Relaxed structures from a DFT study of these cases:
- an O vacancy with added NH near the interface of amorphous Al2O3 on amorphous InGaZnO4
- an O vacancy near the interface of amorphous Al2O3 on amorphous InGaZnO4

They can include metastable forms and reference structures, such as a clean host or a free molecule. Learned potentials proposed many of the starting structures, and made any amorphous part.

A periodic cell (Al52Ga20HIn20NO157Zn20, charge +3, net moment 1 μB), relaxed in r2SCAN:
271
Lattice="11 0 0 0 11 0 0 0 25.6374" pbc="T T T"
O 0.26 9.908 0.248
Ga 8.291 3.712 0.284
O 7.546 9.471 0.303
O 5.553 7.145 0.39
In 2.563 3.943 0.47
Zn 6.904 0.259 0.668
Zn 3.546 0.529 0.663
Ga 5.673 5.311 1.012
O 8.907 5.316 1.034
In 10.909 6.127 1.135
In 3.528 7.497 1.098
O 1.368 7.707 1.128
In 9.408 9.084 1.071
O 5.904 3.283 1.161
O 3.824 5.363 1.357
O 3.128 2.211 1.628
O 9.107 2.646 1.594
Zn 0.002 2.894 1.63
O 3.332 9.815 1.608
O 0.442 0.971 1.747
Zn 1.455 9.646 1.831
O 0.904 4.493 2.182
O 5.818 0.305 2.366
Ga 5.774 2.145 2.538
O 9.636 7.515 2.542
O 8.804 10.598 2.489
O 6.387 5.651 2.797
Zn 8.424 5.796 2.893
Ga 10.379 0.318 3.073
O 4.335 7.724 3.077
Ga 2.847 2.034 3.415
Zn 8.849 2.892 3.475
O 0.39 9.727 3.496
In 4.288 9.911 3.482
O 1.071 6.75 3.739
O 7.142 2.137 3.791
O 4.59 2.733 3.869
Zn 4.969 4.752 3.874
Ga 1.339 4.904 3.955
Ga 10.723 7.98 3.978
In 7.383 10.951 4.107
O 2.936 0.397 4.203
O 9.348 4.572 4.217
Zn 2.893 7.154 4.261
In 6.062 7.367 4.294
O 1.662 3.034 4.357
O 10.108 1.473 4.483
O 6.018 9.437 4.521
O 3.215 5.225 4.575
O 7.934 6.933 5.042
Zn 1.606 10.191 4.991
O 2.981 8.859 5.137
Ga 5.754 2.483 5.429
O 6.169 4.3 5.467
O 8.706 10.067 5.533
Zn 0.12 2.955 5.619
O 10.662 8.152 5.792
O 6.658 0.987 5.923
O 0.836 4.899 5.886
In 8.305 5.011 5.93
O 5.111 6.863 6.143
In 2.785 4.019 6.319
In 9.794 0.54 6.457
O 4.181 2.353 6.586
In 8.672 8.239 6.624
Zn 0.287 6.528 6.705
O 0.87 10.753 6.716
In 3.884 8.29 6.926
Zn 2.73 0.908 7.042
O 9.744 2.62 7.024
O 1.515 2.513 7.144
Zn 5.712 5.373 7.251
O 4.248 10.378 7.344
O 9.405 6.291 7.393
In 6.401 10.786 7.533
O 1.76 7.653 7.597
O 7.417 4.398 7.747
Ga 0.832 9.269 7.836
O 7.061 8.831 7.91
O 4.02 4.534 8.01
O 8.438 0.403 8.111
In 8.055 2.517 8.459
Ga 4.408 2.588 8.511
O 10.141 9.052 8.595
O 6.06 1.737 8.653
In 0.221 3.021 8.74
Zn 8.52 5.48 9.004
O 4.183 8.272 9.049
O 3.288 1.111 9.083
Ga 3.892 10.197 9.226
O 5.945 6.019 9.35
O 1.967 9.727 9.331
O 10.922 1.121 9.551
O 9.395 3.77 9.619
Zn 2.259 7.613 9.564
In 6.28 8.057 9.689
Ga 4.39 5.182 9.786
O 1.705 3.897 9.914
In 9.346 10.89 9.935
Zn 1.607 0.477 10.089
Ga 10.042 7.924 10.101
O 8.396 7.062 10.193
O 5.544 10.267 10.188
O 4.468 3.381 10.293
O 0.543 6.938 10.371
Zn 6.103 1.212 10.566
O 8.035 1.443 10.574
O 3.285 6.334 10.752
Ga 2.852 2.947 11.142
O 9.84 9.386 11.287
In 1.095 5.259 11.492
O 2.134 1.354 11.694
In 9.139 2.81 11.653
Ga 4.116 7.529 11.919
O 5.938 7.831 11.947
O 3.376 9.282 11.895
Zn 7.923 6.385 12
O 10.953 3.579 12.124
O 5.113 1.316 12.198
Zn 4.941 10.408 12.284
O 8.324 4.617 12.41
O 2.653 4.165 12.476
O 10.069 1.124 12.825
O 5.527 5.132 12.94
Ga 0.902 1.287 13.058
Ga 9.829 9.04 13.107
O 8.341 7.87 13.211
Ga 2.197 9.11 13.321
O 0.534 8.228 13.428
O 3.333 7.158 13.51
Ga 5.806 2.215 13.597
Zn 3.653 5.157 13.638
O 0.507 5.578 13.596
N 5.974 4.119 13.681
Ga 6.635 8.341 13.726
O 7.68 2.292 13.797
Al 0.021 3.938 13.859
O 6.135 10.117 13.9
O 1.458 10.728 13.901
Al 7.91 4.146 14.065
O 1.055 2.61 14.328
O 9.532 9.988 14.62
Al 0.585 6.916 14.662
In 9.241 1.122 14.803
O 9.539 3.76 14.841
O 7.569 5.639 15.038
O 3.063 9.165 15.029
H 3.067 1.281 15.22
O 5.73 7.59 15.218
O 5.217 1.503 15.278
Al 3.647 7.491 15.391
O 4.145 5.691 15.501
Al 6.119 10.943 15.508
O 1.967 6.719 15.69
O 10.197 7.24 15.671
Al 1.919 10.354 15.662
Al 5.902 5.716 15.799
O 2.425 1.042 15.902
O 3.097 3.429 15.901
O 7.732 0.326 16.126
Al 1.396 2.56 16.109
Al 9.827 8.991 16.07
Al 8.628 6.528 16.189
Al 2.473 5.077 16.257
O 10.621 1.842 16.43
O 0.736 4.272 16.41
O 8.181 8.309 16.372
O 0.464 9.675 16.417
Al 4.617 2.763 16.499
Al 9.894 3.552 16.697
O 5.852 4.051 16.662
O 5.492 9.792 16.679
Al 6.496 8.276 16.916
O 8.154 2.724 17.187
O 8.955 5.083 17.193
O 6.712 6.408 17.326
O 3.941 7.747 17.309
Al 7.353 4.219 17.602
O 2.701 10.309 17.553
Al 7.876 1.078 17.743
Al 4.186 9.426 17.82
O 4.286 1.887 17.984
O 1.585 2.455 18.028
O 2.615 5.27 17.994
Al 0.985 9.563 18.138
Al 2.661 1.05 18.409
O 10.344 3.456 18.531
Al 2.874 6.929 18.511
O 6.481 0.512 18.643
Al 1.135 4.314 18.566
O 1.454 7.95 18.621
O 10.222 9.06 18.585
O 9.334 0.725 18.686
Al 10.877 1.74 18.68
O 6.697 8.509 18.681
O 0.9 0.186 18.879
O 0.099 5.737 18.86
Al 7.192 6.822 19.119
Al 9.449 5.02 19.226
O 7.505 4.637 19.297
O 8.927 6.817 19.275
Al 10.701 7.406 19.281
Al 5.148 1.434 19.547
O 4.517 9.539 19.539
Al 9.451 10.248 19.664
Al 6.319 9.914 19.82
O 3.359 0.873 20.042
O 3.572 6.73 20.12
O 1.847 4.212 20.315
O 6.047 6.308 20.356
O 0.42 1.89 20.466
O 6.008 2.769 20.451
O 7.966 10.103 20.488
Al 6.224 4.553 20.748
Al 0.914 0.179 20.779
O 1.96 9.724 20.813
O 5.662 0.335 20.948
O 9.762 4.716 20.953
O 0.071 7.45 21.012
Al 3.695 10.286 21.019
Al 2.933 5.399 21.078
O 10.374 10.382 21.118
Al 4.981 7.451 21.232
Al 1.263 2.998 21.474
O 6.202 8.757 21.469
O 4.378 4.507 21.64
Al 6.648 1.65 21.8
Al 0.044 5.774 21.835
Al 1.616 8.164 21.771
O 3.594 8.473 22.003
Al 7.596 9.621 22.143
O 8.282 2.349 22.237
O 1.835 6.288 22.151
O 7.185 4.825 22.292
Al 8.876 4.19 22.412
O 2.635 2.443 22.513
O 0.969 0.429 22.572
O 0.429 3.993 22.638
O 3.856 10.959 22.782
Al 4.128 3.285 22.884
Al 10.57 10.219 22.907
O 5.096 6.723 23.038
O 9.043 9.064 23.019
O 7.093 0.133 23.06
O 5.582 2.283 23.124
O 9.767 5.927 23.112
Al 2.442 0.843 23.318
O 0.738 8.831 23.285
Al 6.521 5.818 23.605
Al 4.128 8.116 23.641
Al 5.378 10.985 23.71
Al 8.66 1.664 23.849
Al 9.253 7.447 23.776
O 9.979 0.517 24.217
O 9.31 3.524 24.206
O 7.532 7.186 24.169
O 5.384 9.248 24.246
Al 0.088 3.929 24.332
O 4.056 3.505 24.647
O 2.826 8.043 24.769
O 2.135 0.516 24.981
Al 5.713 2.707 25.008
O 6.564 4.644 24.983
Al 1.024 8.385 25.016
O 7.49 1.995 25.175
O 0.986 5.152 25.208
O 10.235 7.658 25.247
Al 6.55 8.283 25.173
O 5.204 0.865 25.267
O 0.605 2.579 25.345
Al 0.431 0.743 25.504

A periodic cell (Al52Ga20HIn20NO157Zn20, charge +3, net moment 1 μB), relaxed in r2SCAN:
271
Lattice="11 0 0 0 11 0 0 0 25.6374" pbc="T T T"
O 0.242 9.907 0.242
Ga 8.283 3.701 0.28
O 7.541 9.474 0.294
O 5.546 7.157 0.39
In 2.553 3.943 0.474
Zn 6.875 0.25 0.661
Zn 3.528 0.531 0.652
Ga 5.668 5.32 1.005
O 8.899 5.309 1.028
In 10.902 6.126 1.128
In 3.52 7.505 1.094
O 1.358 7.709 1.119
In 9.397 9.079 1.071
O 5.909 3.281 1.164
O 3.818 5.369 1.344
O 3.116 2.209 1.629
O 9.098 2.641 1.597
Zn 10.997 2.887 1.633
O 3.324 9.822 1.61
O 0.432 0.962 1.744
Zn 1.446 9.65 1.822
O 0.898 4.49 2.184
O 5.819 0.309 2.37
Ga 5.788 2.147 2.546
O 9.638 7.509 2.539
O 8.807 10.582 2.506
O 6.383 5.653 2.795
Zn 8.42 5.79 2.886
Ga 10.38 0.311 3.082
O 4.328 7.729 3.077
Ga 2.855 2.032 3.42
Zn 8.857 2.89 3.48
O 0.399 9.725 3.501
In 4.286 9.913 3.482
O 1.083 6.751 3.738
O 7.149 2.136 3.806
O 4.599 2.732 3.874
Zn 4.982 4.748 3.882
Ga 1.348 4.906 3.954
Ga 10.729 7.976 3.972
In 7.384 10.948 4.118
O 2.939 0.398 4.217
O 9.346 4.576 4.216
Zn 2.899 7.16 4.277
In 6.056 7.368 4.3
O 1.673 3.038 4.362
O 10.118 1.475 4.49
O 6.018 9.436 4.515
O 3.226 5.229 4.574
O 7.93 6.939 5.048
Zn 1.609 10.184 5.004
O 2.992 8.86 5.162
Ga 5.766 2.482 5.441
O 6.176 4.302 5.485
O 8.715 10.074 5.543
Zn 0.137 2.958 5.627
O 10.669 8.155 5.785
O 6.658 0.98 5.936
O 0.85 4.904 5.889
In 8.31 5.02 5.931
O 5.114 6.867 6.159
In 2.805 4.031 6.321
In 9.799 0.546 6.467
O 4.194 2.361 6.598
In 8.679 8.245 6.623
Zn 0.303 6.54 6.701
O 0.881 10.76 6.732
Zn 2.754 0.91 7.047
O 9.768 2.622 7.042
In 3.9 8.298 6.954
O 1.54 2.524 7.154
Zn 5.726 5.378 7.273
O 9.421 6.303 7.386
O 4.261 10.38 7.371
O 1.771 7.659 7.619
In 6.41 10.809 7.573
O 7.45 4.405 7.761
O 7.076 8.846 7.918
Ga 0.854 9.284 7.863
O 4.021 4.545 8.03
O 8.453 0.421 8.133
In 8.085 2.538 8.494
Ga 4.411 2.603 8.528
O 10.162 9.069 8.616
O 6.077 1.774 8.673
In 0.25 3.029 8.738
Zn 8.564 5.494 9.001
O 3.295 1.121 9.086
O 4.196 8.285 9.094
O 5.956 6.029 9.334
Ga 3.906 10.21 9.259
O 1.978 9.732 9.358
O 10.931 1.158 9.612
O 9.453 3.801 9.649
Zn 2.256 7.589 9.583
In 6.308 8.063 9.694
Ga 4.41 5.199 9.812
O 1.669 3.913 9.986
In 9.36 10.906 9.957
Zn 1.625 0.49 10.101
Ga 10.063 7.945 10.123
O 8.419 7.074 10.185
O 5.567 10.312 10.201
O 4.447 3.397 10.307
O 0.541 6.927 10.401
Zn 6.133 1.256 10.587
O 8.071 1.487 10.591
O 3.308 6.347 10.791
Ga 2.85 2.978 11.183
O 9.833 9.4 11.307
In 1.02 5.238 11.56
O 2.153 1.368 11.703
In 9.229 2.819 11.667
Ga 4.125 7.629 11.882
O 5.961 7.823 11.927
O 3.4 9.376 11.914
Zn 7.975 6.398 11.984
O 5.176 1.406 12.233
O 10.971 3.576 12.341
Zn 4.946 10.505 12.331
O 8.264 4.604 12.371
O 2.629 4.153 12.56
O 10.086 1.071 12.838
O 5.478 5.015 12.765
Ga 0.923 1.275 13.069
Ga 9.839 9.068 13.138
O 8.364 7.866 13.208
O 0.554 8.294 13.434
Ga 2.24 9.169 13.378
Zn 3.632 5.337 13.522
O 3.337 7.268 13.492
Ga 5.853 2.315 13.635
O 0.533 5.636 13.634
Ga 6.647 8.326 13.705
O 7.706 2.375 13.803
N 5.709 4.263 13.863
O 6.168 10.1 13.89
Al 8.066 4.154 14.046
O 1.536 10.786 13.971
Al 0.193 3.98 14.124
O 1.172 2.513 14.382
Al 0.579 7.001 14.679
O 9.523 9.97 14.676
In 9.222 1.079 14.789
H 2.909 3.048 14.863
O 9.579 3.734 14.881
O 7.612 5.595 14.981
O 3.126 9.215 15.069
O 5.729 7.499 15.15
O 5.289 1.47 15.255
Al 3.65 7.525 15.417
Al 5.846 5.538 15.54
O 4.046 5.704 15.463
Al 6.128 10.89 15.509
O 3.187 3.385 15.74
O 1.947 6.809 15.72
O 10.184 7.24 15.694
Al 1.993 10.432 15.733
O 7.723 0.344 16.134
O 0.793 4.251 16.07
Al 1.245 2.429 16.196
Al 2.415 5.124 16.192
Al 8.604 6.521 16.176
Al 9.839 8.984 16.159
O 2.283 1.033 16.339
O 8.151 8.287 16.358
O 0.513 9.639 16.399
O 10.507 1.848 16.461
Al 4.68 2.648 16.465
O 5.793 4.02 16.615
Al 9.721 3.497 16.736
O 5.501 9.714 16.657
Al 6.463 8.162 16.883
O 8.039 2.769 17.228
O 8.941 5.085 17.187
O 6.727 6.308 17.274
O 3.987 7.668 17.328
Al 7.256 4.334 17.581
O 2.744 10.144 17.643
Al 7.822 1.096 17.754
O 2.561 5.214 17.937
Al 4.246 9.338 17.866
O 4.278 1.932 17.977
O 1.521 2.579 18.08
Al 1.029 9.537 18.119
Al 2.622 1.027 18.209
O 10.285 3.46 18.513
Al 2.849 6.879 18.491
O 10.2 9.05 18.508
O 6.424 0.476 18.622
O 1.421 7.895 18.609
O 9.286 0.745 18.695
Al 10.838 1.753 18.707
Al 1.153 4.294 18.696
O 6.658 8.449 18.654
O 0.872 0.201 18.814
O 0.091 5.702 18.864
Al 7.178 6.777 19.113
Al 9.422 5.013 19.218
O 7.468 4.676 19.297
O 8.922 6.813 19.261
Al 10.695 7.389 19.255
Al 5.094 1.426 19.532
O 4.537 9.442 19.598
Al 9.445 10.237 19.62
Al 6.317 9.884 19.816
O 3.325 0.826 19.937
O 3.528 6.698 20.112
O 5.976 2.772 20.435
O 1.849 4.216 20.385
O 6.007 6.312 20.352
O 0.398 1.896 20.463
O 7.966 10.074 20.458
Al 0.925 0.177 20.718
Al 6.187 4.558 20.754
O 1.939 9.701 20.763
O 5.648 0.335 20.935
O 9.745 4.707 20.948
O 0.06 7.438 20.992
Al 3.665 10.284 20.978
Al 2.927 5.412 21.142
O 10.38 10.373 21.068
Al 4.956 7.487 21.197
Al 1.244 2.972 21.507
O 6.211 8.752 21.482
O 4.37 4.502 21.672
Al 6.631 1.657 21.771
Al 0.024 5.771 21.835
Al 1.6 8.16 21.756
O 3.564 8.468 21.992
Al 7.603 9.621 22.128
O 8.261 2.354 22.221
O 1.807 6.296 22.185
O 7.164 4.827 22.287
Al 8.855 4.189 22.411
O 0.971 0.426 22.521
O 2.629 2.428 22.519
O 0.404 3.982 22.647
O 3.843 10.949 22.752
Al 4.119 3.266 22.896
Al 10.571 10.222 22.865
O 7.107 0.14 23.045
O 5.074 6.734 23.029
O 9.05 9.064 22.997
O 5.566 2.252 23.119
O 9.745 5.927 23.104
Al 2.43 0.819 23.304
O 0.734 8.841 23.269
Al 6.498 5.828 23.596
Al 4.115 8.129 23.628
Al 5.372 0.003 23.679
Al 8.625 1.634 23.824
Al 9.239 7.45 23.768
O 9.976 0.517 24.182
O 9.287 3.52 24.202
O 7.518 7.194 24.158
O 5.375 9.264 24.231
Al 0.063 3.918 24.339
O 4.047 3.487 24.654
O 2.818 8.06 24.766
O 2.114 0.503 24.966
Al 5.705 2.701 25.014
O 6.542 4.649 24.975
Al 1.014 8.391 25.004
O 7.478 1.986 25.169
O 0.972 5.141 25.207
O 10.226 7.657 25.236
Al 6.536 8.293 25.159
O 5.189 0.859 25.257
O 0.586 2.57 25.347
Al 0.411 0.738 25.495

A periodic cell (Al52Ga20HIn20NO157Zn20, charge +2), relaxed in r2SCAN:
271
Lattice="11 0 0 0 11 0 0 0 25.6374" pbc="T T T"
O 7.588 9.487 0.239
Ga 8.314 3.765 0.328
O 0.297 9.925 0.255
In 2.596 3.958 0.509
Zn 6.979 0.267 0.696
Zn 3.573 0.555 0.702
O 5.716 7.188 0.664
Ga 5.711 5.307 1.085
O 8.985 5.341 1.115
In 3.593 7.517 1.093
In 9.428 9.098 1.057
O 5.876 3.246 1.185
In 10.966 6.154 1.198
O 1.409 7.729 1.162
O 3.858 5.389 1.351
O 9.104 2.673 1.62
Zn 0.007 2.906 1.648
O 3.36 9.831 1.62
O 3.108 2.217 1.668
O 0.44 0.984 1.756
Zn 1.482 9.658 1.852
O 0.944 4.478 2.22
O 5.85 0.307 2.375
O 8.803 10.63 2.452
Ga 5.808 2.142 2.584
O 9.654 7.567 2.559
O 6.405 5.571 2.883
Zn 8.459 5.837 2.962
Ga 10.374 0.328 3.082
O 4.297 7.713 3.107
Ga 2.855 2.042 3.458
Zn 8.866 2.906 3.512
O 0.409 9.755 3.511
In 4.285 9.896 3.507
O 7.165 2.136 3.846
O 1.037 6.727 3.759
O 4.606 2.713 3.907
Zn 4.98 4.719 3.959
Ga 1.343 4.883 4.002
Ga 10.741 8.018 3.993
In 7.373 10.936 4.101
O 2.947 0.391 4.21
O 9.367 4.572 4.282
Zn 2.861 7.149 4.271
In 6.028 7.336 4.297
O 1.673 3.02 4.432
O 10.125 1.497 4.484
O 6.032 9.399 4.488
O 3.212 5.22 4.592
O 7.931 6.917 4.995
Zn 1.615 10.223 5.028
O 2.955 8.852 5.152
O 8.77 10.068 5.439
Ga 5.74 2.443 5.492
O 6.153 4.266 5.566
Zn 0.138 2.978 5.696
O 10.677 8.176 5.811
O 6.595 0.902 5.927
O 0.862 4.907 5.938
In 8.257 5.019 5.954
O 5.072 6.845 6.154
In 9.769 0.549 6.435
In 2.824 4.065 6.385
O 4.165 2.346 6.613
In 8.653 8.259 6.557
Zn 0.274 6.537 6.717
O 0.838 10.787 6.734
In 3.861 8.284 6.951
Zn 2.76 0.932 7.089
O 9.789 2.594 7.07
O 1.557 2.552 7.256
O 4.134 10.39 7.331
Zn 5.646 5.379 7.358
O 9.393 6.338 7.379
O 1.746 7.667 7.606
In 6.346 10.824 7.634
O 7.456 4.427 7.809
O 7.032 8.822 7.771
Ga 0.795 9.276 7.821
O 8.438 0.416 8.11
O 3.984 4.52 8.102
In 8.122 2.555 8.477
O 6.096 1.869 8.617
Ga 4.423 2.697 8.555
O 10.1 9.09 8.6
In 0.345 3.021 8.861
Zn 8.57 5.526 8.997
O 4.15 8.305 9.119
O 3.338 1.161 9.194
O 5.894 6.117 9.242
Ga 3.862 10.223 9.221
O 1.922 9.753 9.308
O 9.537 3.85 9.619
Zn 2.219 7.619 9.571
In 6.306 8.142 9.605
O 10.915 1.193 9.756
O 5.702 10.36 9.792
In 9.341 10.907 9.928
Zn 1.615 0.456 10.139
Ga 9.929 7.921 10.071
Ga 4.629 5.256 10.241
O 8.281 7.062 10.206
O 1.807 3.751 10.267
O 0.419 6.914 10.268
O 4.605 3.388 10.379
Zn 6.147 1.25 10.499
O 8.086 1.527 10.56
O 3.081 6.321 10.807
Ga 3.099 2.77 11.308
O 9.737 9.364 11.279
In 1.098 5.346 11.452
In 9.25 2.896 11.599
O 2.146 1.263 11.766
O 3.335 9.333 11.81
O 5.35 5.954 11.939
Zn 7.41 6.249 11.901
Ga 4.202 7.57 11.856
O 5.899 8.487 11.94
O 5.206 1.123 12.143
O 10.85 3.904 12.305
O 8.004 4.478 12.319
Zn 5.04 10.264 12.296
O 10.04 1.23 12.852
N 3.56 3.576 13.033
Ga 0.883 1.21 13.091
Ga 9.778 8.848 13.051
O 8.269 7.679 13.185
O 0.575 8.186 13.3
Ga 2.254 9.156 13.311
Zn 3.98 5.434 13.41
O 4.965 3.557 13.506
O 3.39 7.328 13.509
Ga 5.811 1.935 13.644
O 1.12 5.511 13.618
H 3.014 3.186 13.805
Ga 6.685 8.432 13.757
O 7.571 2.36 13.976
Al 7.986 4.099 14.012
O 1.405 10.697 13.974
Al 0.201 4.043 14.075
O 6.271 10.197 14.055
O 1.175 2.579 14.242
O 9.493 9.89 14.517
Al 0.754 6.928 14.56
In 9.213 1.036 14.796
O 9.555 3.952 14.788
O 7.373 5.495 14.945
O 3.109 9.244 15.048
O 5.764 7.611 15.232
O 5.266 1.414 15.371
O 4.121 5.723 15.406
O 10.213 7.147 15.386
Al 3.668 7.556 15.392
Al 1.938 10.404 15.716
Al 6.162 10.912 15.675
O 1.988 6.825 15.767
O 3.069 3.414 15.88
Al 5.813 5.726 15.872
Al 8.66 6.419 15.919
Al 9.864 8.895 15.942
O 0.694 4.287 16.037
Al 1.407 2.518 16.069
Al 2.451 5.074 16.126
O 7.817 0.267 16.222
O 2.233 0.996 16.308
O 10.536 1.91 16.291
O 8.248 8.163 16.319
Al 4.584 2.734 16.427
O 0.444 9.599 16.396
Al 9.842 3.575 16.65
O 5.79 4.058 16.661
O 5.537 9.724 16.795
Al 6.576 8.222 16.943
O 8.912 5.127 17.108
O 8.108 2.769 17.191
O 3.959 7.672 17.308
O 6.638 6.381 17.362
Al 7.304 4.277 17.59
O 2.716 10.133 17.652
Al 7.914 1.128 17.782
O 4.292 1.927 17.947
O 2.525 5.221 17.886
Al 4.201 9.313 17.876
O 1.513 2.582 18.061
Al 0.957 9.559 18.13
Al 2.621 1.044 18.163
Al 2.751 6.881 18.38
O 10.302 3.496 18.482
O 6.493 0.523 18.641
O 1.381 7.929 18.595
O 9.357 0.807 18.746
Al 1.175 4.309 18.686
O 6.804 8.502 18.708
O 10.212 9.083 18.658
O 0.896 0.214 18.846
Al 10.903 1.803 18.751
O 0.11 5.725 18.895
Al 7.223 6.771 19.145
O 7.49 4.702 19.299
Al 9.459 5.02 19.26
Al 10.698 7.418 19.32
O 8.952 6.798 19.35
Al 5.124 1.494 19.493
O 4.575 9.327 19.638
Al 9.491 10.308 19.7
Al 6.402 9.954 19.814
O 3.341 0.855 19.894
O 3.486 6.734 19.977
O 5.971 6.366 20.335
O 1.897 4.244 20.373
O 0.473 1.926 20.492
O 6.006 2.784 20.462
O 8.001 10.211 20.541
Al 1.006 0.195 20.756
Al 6.166 4.605 20.798
Al 4.876 7.744 20.771
O 5.575 0.335 20.887
O 2.072 9.741 20.856
O 9.8 4.677 20.975
O 0.121 7.45 21.041
Al 3.773 10.44 20.981
Al 2.976 5.473 21.095
O 10.458 10.404 21.122
O 6.242 8.759 21.45
Al 1.331 3.005 21.525
O 4.404 4.563 21.644
Al 6.616 1.643 21.84
Al 1.676 8.169 21.802
Al 0.086 5.769 21.863
O 3.646 8.277 22.018
O 1.863 6.289 22.192
Al 7.609 9.614 22.163
O 8.281 2.337 22.272
O 7.203 4.857 22.303
Al 8.878 4.188 22.418
O 2.727 2.456 22.521
O 1.037 0.473 22.561
O 0.489 4 22.676
O 3.89 10.932 22.783
Al 4.173 3.373 22.94
Al 10.628 10.252 22.906
O 6.993 0.097 23.025
O 9.082 9.081 23.013
O 5.634 2.397 23.145
O 9.799 5.932 23.119
Al 2.503 0.86 23.338
O 0.786 8.863 23.296
O 5.042 6.444 23.584
Al 6.596 5.767 23.713
Al 4.163 7.915 23.651
Al 9.298 7.463 23.785
Al 5.366 10.833 23.777
Al 8.731 1.731 23.895
O 10.025 0.542 24.21
O 9.336 3.545 24.222
O 7.595 7.171 24.205
O 5.38 9.124 24.267
Al 0.117 3.957 24.364
O 4.086 3.489 24.705
O 2.847 8.048 24.785
O 2.174 0.547 24.996
Al 5.74 2.653 25.036
Al 1.064 8.399 25.034
O 6.716 4.615 25.101
O 7.526 1.96 25.2
Al 6.579 8.227 25.219
O 5.22 0.821 25.259
O 1.013 5.168 25.252
O 10.288 7.669 25.251
O 0.613 2.594 25.364
Al 0.468 0.759 25.522
